Relaxed crystal structures

Mo2GaB (P63/mmc), relaxed in r2SCAN:
{"group": "P6_3/mmc", "cell": {"a": 3.137, "c": 12.698}, "sites": [["Mo", "4f", "1/3", "2/3", 0.5935], ["Ga", "2c", "1/3", "2/3", 0.25], ["B", "2a", 0, 0, 0]]}

Mo36CuGa18C18 (Amm2), no spin, relaxed in r2SCAN:
{"group": "Amm2", "cell": {"a": 13.142, "b": 9.182, "c": 15.97}, "sites": [["Cu", "2a", 0, 0, 0.9363], ["Ga", "4d", 0, 0.2083, 0.0261], ["Ga", "2a", 0, 0, 0.5225], ["Ga", "4d", 0, 0.1907, 0.8356], ["Ga", "2a", 0, 0, 0.3495], ["Ga", "4d", 0, 0.1577, 0.184], ["Ga", "2a", 0, 0, 0.6847], ["Ga", "2b", 0.5, 0, 0.1158], ["Ga", "2b", 0.5, 0, 0.4444], ["Ga", "2b", 0.5, 0, 0.7747], ["Ga", "4e", 0.5, 0.3339, 0.1165], ["Ga", "4e", 0.5, 0.3341, 0.4444], ["Ga", "4e", 0.5, 0.3317, 0.7741], ["Mo", "4c", 0.157, 0, 0.1107], ["Mo", "4c", 0.1736, 0, 0.4437], ["Mo", "4c", 0.1609, 0, 0.7826], ["Mo", "8f", 0.1565, 0.3343, 0.1095], ["Mo", "8f", 0.1715, 0.3337, 0.4444], ["Mo", "8f", 0.1653, 0.3345, 0.7814], ["Mo", "4c", 0.3425, 0, 0.003], ["Mo", "4c", 0.3434, 0, 0.3303], ["Mo", "4c", 0.3356, 0, 0.6682], ["Mo", "8f", 0.3436, 0.3333, 0.004], ["Mo", "8f", 0.3415, 0.3333, 0.3313], ["Mo", "8f", 0.3361, 0.3318, 0.6669], ["C", "4c", 0.2483, 0, 0.2195], ["C", "4c", 0.2517, 0, 0.557], ["C", "4c", 0.258, 0, 0.8905], ["C", "8f", 0.2463, 0.3343, 0.2223], ["C", "8f", 0.2505, 0.3334, 0.5569], ["C", "8f", 0.2587, 0.3337, 0.891]]}

Mo2GaC (P63/mmc), relaxed in revTPSS:
{"group": "P6_3/mmc", "cell": {"a": 3.027, "c": 13.161}, "sites": [["Mo", "4f", "1/3", "2/3", 0.5894], ["Ga", "2c", "1/3", "2/3", 0.25], ["C", "2a", 0, 0, 0]]}
